Relaxed point defects in CaGeO3 (I41/a)

Each is one defect in a periodic cell, named by the atoms that it adds and removes. Nearby atoms may have rearranged, and its site needn't be the most stable one. Unless it was free, the lattice is the bulk crystal's, which may come from another functional.

Na in place of one Ca atom (Ca15Ge16NaO48, charge +1), loosely relaxed in r2SCAN:
80
Lattice="6.2594 -6.2594 6.1809 6.2594 6.2594 6.1809 -6.2594 -6.2594 6.1809" pbc="T T T"
O -0.356 -0.885 2.125
Ge 3.099 -3.119 3.083
Na 1.557 -0.195 3.248
O 1.286 -2.661 3.52
O 3.59 0.986 3.785
Ge -0.014 -3.124 4.638
O 3.673 -2.582 4.789
O 1.759 -0.312 5.552
O -0.52 -1.799 5.729
O 0.445 -4.428 5.787
O 5.427 2.12 5.781
Ge -2.899 -4.525 6.1
Ge 2.956 -1.55 6.1
Ca 3.18 1.545 6.146
Ge -0.042 -6.249 6.23
Ca 3.096 -4.708 6.175
Ge 0.016 0.01 6.18
O 5.339 -4.183 6.452
O 1.705 -6.599 6.878
O 4.161 -0.541 6.882
O -4.355 -5.245 7.059
O -2.228 -3.376 7.193
O 2.312 -2.779 7.166
Ge 6.285 -3.166 7.501
O 3.665 3.631 7.521
Ca 6.271 3.131 7.718
Ca 0.057 -3.064 7.769
O -0.562 -5.682 7.925
O 0.504 -0.558 7.924
O 7.654 -4.341 8.137
O 6.618 0.816 8.272
O -2.822 -7.649 8.518
O 3.639 -5.292 8.596
O 2.803 1.384 8.592
O 1.3 -8.854 8.838
O 5.494 -2.514 8.902
Ge -1.639 -6.444 9.2
Ca 3.21 -3.161 9.238
Ca 4.696 -0.014 9.236
Ge 1.59 0.154 9.196
Ca 1.565 -6.209 9.302
Ca -3.041 -3.153 9.318
Ge 4.723 -6.438 9.364
Ge 7.806 0.167 9.376
O 1.108 -3.947 9.682
O -1.016 -2.254 9.692
O 4.93 2.566 9.729
O 2.696 -1.024 9.887
O 3.471 -7.644 9.963
O 9.041 1.376 9.964
O -0.387 -7.106 10.23
O 5.741 -5.631 10.649
O 6.663 -0.515 10.657
Ca -0.026 -9.383 10.754
Ge 0.049 -3.105 10.826
Ca 6.246 -3.161 10.912
O 2.548 -9.863 10.995
O 3.974 -3.481 11.383
O 8.504 -2.778 11.352
O 2.145 -5.759 11.699
O 10.324 -0.496 11.7
O 4.338 0.33 11.788
O 0.882 -2.034 11.979
Ca -0.006 -6.225 12.318
Ca 3.096 -1.63 12.349
Ca 3.107 -7.75 12.377
Ge 9.165 -1.568 12.443
Ca 12.409 -0.045 12.404
Ge 3.315 -4.706 12.45
O 0.867 -8.313 12.643
O 6.784 -4.426 12.827
O 5.705 -1.828 12.799
O 4.519 -5.922 13.07
O 2.559 -3.657 13.719
Ge 6.244 -3.125 13.928
O 2.599 -7.302 14.857
O 4.937 -3.669 15.023
Ge 9.387 -3.114 15.433
Ca 4.69 -6.286 15.489
O 6.665 -5.458 16.49

Na in place of one Ca atom (Ca15Ge16NaO48, charge +3), loosely relaxed in r2SCAN:
80
Lattice="6.2594 -6.2594 6.1809 6.2594 6.2594 6.1809 -6.2594 -6.2594 6.1809" pbc="T T T"
O -0.395 -0.881 2.153
O 2.17 1.218 2.252
Na 1.412 -0.524 3.424
O 1.265 -2.746 3.466
Ge 0.012 -3.154 4.648
O 3.634 -2.628 4.734
O 1.921 -0.259 5.624
O -0.373 -1.788 5.727
O 5.212 2.158 5.657
O 0.495 -4.444 5.789
Ge -2.731 -4.521 6.031
Ge 2.942 -1.652 6.065
Ca 3.075 -4.735 6.186
Ge 0.048 0.025 6.204
Ca 6.176 -6.159 6.334
Ca 3.056 1.664 6.304
O 5.269 -4.007 6.558
O 1.733 -6.612 6.892
O 4.422 -1.005 6.875
O -3.952 -5.537 7.096
O -2.197 -3.348 7.17
O 2.307 -2.807 7.196
Ge 5.604 -2.465 7.323
O 3.65 3.632 7.567
Ca 6.165 3.157 7.714
O -0.555 -5.686 7.85
Ca 0.062 -3.041 7.771
O 0.541 -0.528 7.934
O 6.543 0.824 8.245
O -2.892 -7.731 8.46
O 2.817 1.37 8.628
O 3.611 -5.291 8.654
O 1.291 -8.847 8.882
Ge -1.635 -6.585 8.946
O 5.341 -2.356 9.026
Ge 1.579 0.164 9.249
Ge 3.119 -9.362 9.307
Ca 1.557 -6.206 9.299
Ca 3.123 -3.184 9.323
Ge 7.791 0.2 9.307
Ge 4.706 -6.425 9.414
O -2.887 -5.245 9.405
Ca 4.698 -0.011 9.355
O -1.034 -2.17 9.641
O 1.013 -3.953 9.731
O 4.898 2.55 9.815
O 2.66 -1.02 9.948
O 3.47 -7.651 10.016
O 9.036 1.348 9.962
O -0.552 -7.011 10.221
O 6.753 -0.538 10.626
O 5.822 -5.643 10.656
Ca 0.01 -9.406 10.781
Ge -0.04 -3.031 10.818
Ca 6.25 -3.15 10.883
O 2.522 -9.905 11.039
O 4.011 -3.474 11.405
O 8.545 -2.754 11.358
O 2.187 -5.748 11.643
O 10.393 -0.475 11.745
O 4.452 0.305 11.712
O 0.77 -2.007 12.019
Ca 0.048 -6.036 12.218
Ca 3.022 -1.63 12.299
Ca 3.031 -7.747 12.403
Ge 3.356 -4.724 12.436
Ge 6.287 -0.013 12.351
Ge 9.218 -1.546 12.457
O 0.777 -8.185 12.666
O 6.839 -4.413 12.824
O 5.731 -1.821 12.82
O 4.556 -5.938 13.051
O 2.532 -3.736 13.7
Ge 6.264 -3.128 13.929
O 2.609 -7.214 14.748
O 4.95 -3.675 15.013
Ge 3.081 -3.206 15.402
Ca 3.205 -9.198 15.477
Ca 4.71 -6.214 15.484
O 6.66 -5.432 16.542

Na in place of one Ca atom (Ca15Ge16NaO48, atomic moments summing to 0.9 μB), loosely relaxed in r2SCAN:
80
Lattice="6.2594 -6.2594 6.1809 6.2594 6.2594 6.1809 -6.2594 -6.2594 6.1809" pbc="T T T"
O -0.372 -0.85 2.093
Ca 1.54 -0.014 3.111
O 1.3 -2.607 3.525
O 3.584 0.992 3.73
Ge 0 -3.131 4.647
O 3.691 -2.606 4.81
O 1.757 -0.341 5.497
O 0.517 -4.427 5.77
O -0.518 -1.831 5.768
O 5.399 2.08 5.778
Ge -2.946 -4.687 6.103
Ge 2.948 -1.571 6.102
Ca 3.139 -4.708 6.202
Ca 3.141 1.572 6.151
Ca 6.252 6.25 6.174
O 5.381 -4.178 6.519
O 1.738 -6.593 6.885
O -4.132 -5.736 6.867
O 4.134 -0.522 6.865
O -2.303 -3.48 7.187
O 2.304 -2.778 7.186
Ge 6.258 -3.13 7.623
O 3.701 3.655 7.55
Ca 6.259 3.129 7.704
Ca 0.001 -3.129 7.757
O -0.528 -5.685 7.907
O 0.53 -0.577 7.907
O 6.633 0.848 8.272
O -2.82 -7.642 8.571
O 3.614 -5.281 8.618
O 2.82 1.381 8.573
O 1.301 -8.874 8.814
O 7.268 -4.012 8.785
O 5.253 -2.254 8.792
Ge -1.592 -6.432 9.176
Ge 1.593 0.17 9.177
Ca 1.556 -6.224 9.296
Ca 3.153 -3.152 9.3
Ca 9.366 -3.109 9.302
Ca 4.721 0.012 9.292
Ge 4.678 -6.454 9.357
Ge 7.84 0.193 9.357
O 1.055 -3.981 9.676
O -1.055 -2.279 9.676
O 4.959 2.604 9.707
O 2.677 -0.995 9.909
O 3.447 -7.654 9.97
O 9.071 1.393 9.969
O -0.382 -7.094 10.252
O 5.749 -5.747 10.631
O 6.765 -0.51 10.628
Ca 0 -9.39 10.777
Ge 0 -3.129 10.819
Na 6.256 -3.138 10.841
O 2.569 -9.913 10.992
O 3.958 -3.493 11.384
O 8.56 -2.77 11.383
O 2.145 -5.787 11.715
O 10.375 -0.476 11.717
O 4.501 0.339 11.68
O 0.861 -2.079 11.96
Ca 3.119 -1.575 12.331
Ca 3.118 -7.813 12.384
Ca 0.006 -6.25 12.353
Ge 6.262 -6.243 12.367
Ge 3.312 -4.706 12.447
Ge 9.207 -1.556 12.445
Ge 6.257 -0.018 12.366
O 0.877 -8.342 12.701
O 6.82 -4.46 12.803
O 5.7 -1.803 12.801
O 4.522 -5.927 13.068
O 2.558 -3.656 13.732
Ge 6.26 -3.13 13.851
O 2.644 -7.242 14.799
O 4.961 -3.645 14.996
Ge 3.137 -3.131 15.443
Ge 9.383 -3.13 15.443
Ca 4.703 -6.296 15.479
O 6.643 -5.427 16.434

Na in place of one Ca atom (Ca15Ge16NaO48, charge +2, atomic moments summing to 0.9 μB), loosely relaxed in r2SCAN:
80
Lattice="6.2594 -6.2594 6.1809 6.2594 6.2594 6.1809 -6.2594 -6.2594 6.1809" pbc="T T T"
O 1.751 1.426 1.884
O -0.381 -0.89 2.157
Na 1.519 -0.347 3.359
O 1.286 -2.675 3.508
O 3.564 0.996 3.728
Ge 0.012 -3.132 4.652
O 3.647 -2.621 4.754
O 1.874 -0.294 5.662
O 0.481 -4.438 5.79
O -0.43 -1.794 5.752
O 5.331 2.157 5.78
Ge -2.766 -4.53 5.967
Ge 2.932 -1.658 6.08
Ge 0.004 -6.271 6.212
Ca 3.057 -4.734 6.166
Ge 0.035 0.015 6.224
Ca 3.125 1.624 6.152
Ca 6.14 -6.165 6.33
O 5.248 -4.009 6.532
O 1.733 -6.612 6.892
O -4.124 -5.478 6.888
O 4.426 -1.024 6.879
O -2.211 -3.392 7.127
O 2.291 -2.82 7.204
Ge 5.613 -2.492 7.324
O 3.666 3.628 7.521
Ca 6.227 3.16 7.724
Ca 0.033 -3.092 7.788
O -0.564 -5.691 7.896
O 0.508 -0.55 7.96
O 6.583 0.806 8.25
O -2.832 -7.659 8.503
O 2.831 1.357 8.576
O 3.634 -5.281 8.653
O 1.309 -8.859 8.839
O 5.343 -2.371 9.025
Ge -1.642 -6.458 9.152
Ca -3.112 -3.133 9.229
Ge 1.585 0.171 9.23
Ca 1.567 -6.22 9.288
Ca 3.117 -3.179 9.333
Ca 4.716 -0.007 9.342
Ge 7.812 0.175 9.331
Ge 4.721 -6.428 9.41
O 1.023 -3.957 9.745
O -1.096 -2.261 9.663
O 4.916 2.551 9.797
O 2.676 -1.005 9.934
O 9.042 1.369 9.939
O 3.476 -7.655 9.987
O -0.415 -7.094 10.225
O 6.746 -0.523 10.649
O 5.807 -5.649 10.673
Ca 0.035 -9.4 10.764
Ge -0.038 -3.047 10.839
Ca 6.249 -3.159 10.887
O 2.525 -9.885 10.97
O 8.536 -2.759 11.325
O 4.002 -3.461 11.415
O 2.203 -5.748 11.665
O 10.366 -0.471 11.725
O 4.44 0.294 11.714
O 0.785 -1.975 11.994
Ca 0.071 -6.078 12.225
Ca 3.036 -1.604 12.341
Ca 3.058 -7.749 12.408
Ge 9.198 -1.557 12.428
Ge 3.353 -4.703 12.458
O 0.806 -8.225 12.696
O 6.824 -4.424 12.825
O 5.741 -1.83 12.789
O 4.54 -5.928 13.078
O 2.538 -3.671 13.704
Ge 6.255 -3.122 13.919
O 2.616 -7.273 14.798
O 4.949 -3.667 15.011
Ge 3.103 -3.147 15.41
Ge 9.39 -3.106 15.427
Ca 4.695 -6.285 15.511
O 6.662 -5.436 16.528

Na in place of one Ca atom (Ca31Ge32NaO96, charge -1), relaxed in r2SCAN:
160
Lattice="0 0 12.3618 12.5187 0 0 0 12.5187 0" pbc="T T T"
Ca 0.001 0.013 0.004
Ge 6.259 0.002 0
Ca 9.436 1.573 0.038
Ca 3.082 4.687 0.038
Ca 12.517 6.247 0.005
Ge 6.259 6.258 0
Ge 3.312 7.806 0.087
Ge 9.206 10.972 0.087
O 11.658 2.09 0.383
O 0.86 4.17 0.382
O 6.781 8.09 0.424
O 5.737 10.689 0.424
O 2.15 0.458 0.626
O 10.368 5.802 0.626
O 4.522 6.586 0.703
O 7.996 12.192 0.703
O 3.973 2.759 0.987
O 8.546 3.501 0.987
O 2.575 8.869 1.364
O 9.943 9.909 1.364
Ca 0 9.389 1.521
Ge 6.259 9.389 1.544
Ge 0 3.13 1.556
Ca 6.26 3.13 1.578
O 5.732 0.556 1.724
O 6.786 5.703 1.723
O 0.377 7.116 2.093
O 12.141 11.662 2.091
O 9.856 0.966 2.431
O 2.662 5.294 2.431
O 9.068 7.647 2.387
O 3.45 11.131 2.387
O 1.058 2.241 2.638
O 11.462 4.021 2.638
O 4.959 8.872 2.663
O 7.559 9.906 2.663
Ge 7.849 6.438 3.005
Ge 4.669 12.341 3.005
Ca 7.818 0.044 3.13
Ca 1.536 0.068 3.071
Ca 3.076 3.142 3.103
Ca 9.444 3.117 3.102
Ca 4.7 6.216 3.13
Ca 10.981 6.194 3.07
Ge 3.128 9.396 3.092
Ge 9.39 9.383 3.092
Ge 1.584 6.454 3.174
Ge 10.934 12.324 3.173
O 7.314 2.279 3.488
O 5.206 3.982 3.489
O 11.218 8.873 3.52
O 1.3 9.906 3.52
O 3.604 0.995 3.734
O 8.914 5.265 3.734
O 2.816 7.659 3.791
O 9.702 11.12 3.791
O 6.635 7.105 4.073
O 5.884 11.673 4.073
O 11.981 0.511 4.453
O 0.539 5.746 4.455
Na 0.005 3.147 4.601
Ge 6.26 3.13 4.633
Ge 0 9.389 4.646
Ca 6.259 9.389 4.659
O 8.828 8.86 4.816
O 3.69 9.919 4.816
O 10.206 2.753 5.203
O 2.312 3.508 5.203
O 8.391 0.457 5.547
O 4.127 5.803 5.547
O 10.78 6.595 5.474
O 1.739 12.184 5.475
O 5.406 2.082 5.782
O 7.114 4.178 5.783
O 0.524 8.096 5.769
O 11.995 10.682 5.77
Ca 3.137 1.583 6.137
Ca 9.382 4.677 6.138
Ge 9.574 7.804 6.097
Ge 2.944 10.975 6.097
Ca 6.25 0.001 6.181
Ge 12.514 0.018 6.174
Ge 0.005 6.243 6.176
Ca 6.269 6.259 6.181
Ca 3.161 7.83 6.212
Ca 9.357 10.949 6.212
Ge 9.563 1.544 6.264
Ge 2.955 4.716 6.265
O 0.553 1.802 6.62
O 11.965 4.459 6.622
O 5.404 8.342 6.581
O 7.114 10.436 6.581
O 8.405 6.732 6.83
O 4.114 12.046 6.83
O 10.772 0.322 6.89
O 1.746 5.938 6.892
O 10.226 9.02 7.171
O 2.292 9.759 7.172
O 8.814 2.592 7.559
O 3.704 3.668 7.559
Ge -0.001 3.13 7.672
Ca 6.259 3.13 7.701
Ge 6.259 9.389 7.726
Ca 0 9.39 7.75
O 11.993 6.831 7.903
O 0.525 11.949 7.903
O 6.627 0.842 8.289
O 5.891 5.418 8.288
O 2.812 1.387 8.57
O 9.706 4.873 8.57
O 3.607 7.251 8.632
O 8.911 11.528 8.632
O 11.22 2.614 8.822
O 1.298 3.645 8.822
O 7.305 8.532 8.873
O 5.213 10.246 8.874
Ge 1.58 0.183 9.175
Ge 10.938 6.077 9.175
Ca 7.823 6.292 9.236
Ca 4.696 12.486 9.237
Ge 3.122 3.132 9.264
Ge 9.395 3.128 9.264
Ca 1.556 6.294 9.297
Ca 3.129 9.39 9.273
Ca 9.389 9.389 9.272
Ca 10.963 12.485 9.297
Ge 7.844 0.184 9.359
Ge 4.675 6.075 9.359
O 4.958 2.61 9.701
O 7.56 3.65 9.701
O 1.049 8.534 9.672
O 11.469 10.245 9.672
O 9.864 7.247 9.91
O 2.654 11.531 9.91
O 9.067 1.388 9.979
O 3.451 4.872 9.978
O 0.371 0.841 10.253
O 12.147 5.419 10.253
O 5.733 6.818 10.638
O 6.785 11.961 10.639
Ca 0 3.13 10.827
Ge 6.259 3.13 10.818
Ge 0 9.389 10.817
Ca 6.259 9.389 10.791
O 2.571 2.604 10.99
O 9.946 3.656 10.99
O 3.977 9.018 11.376
O 8.541 9.761 11.375
O 4.523 0.326 11.656
O 7.995 5.934 11.656
O 2.142 6.739 11.715
O 10.376 12.04 11.715
O 6.781 1.829 11.937
O 5.737 4.432 11.937
O 11.662 8.34 11.96
O 0.856 10.438 11.96
Ge 3.31 1.549 12.275
Ge 9.208 4.711 12.275
Ca 9.427 7.83 12.327
Ca 3.09 10.949 12.327
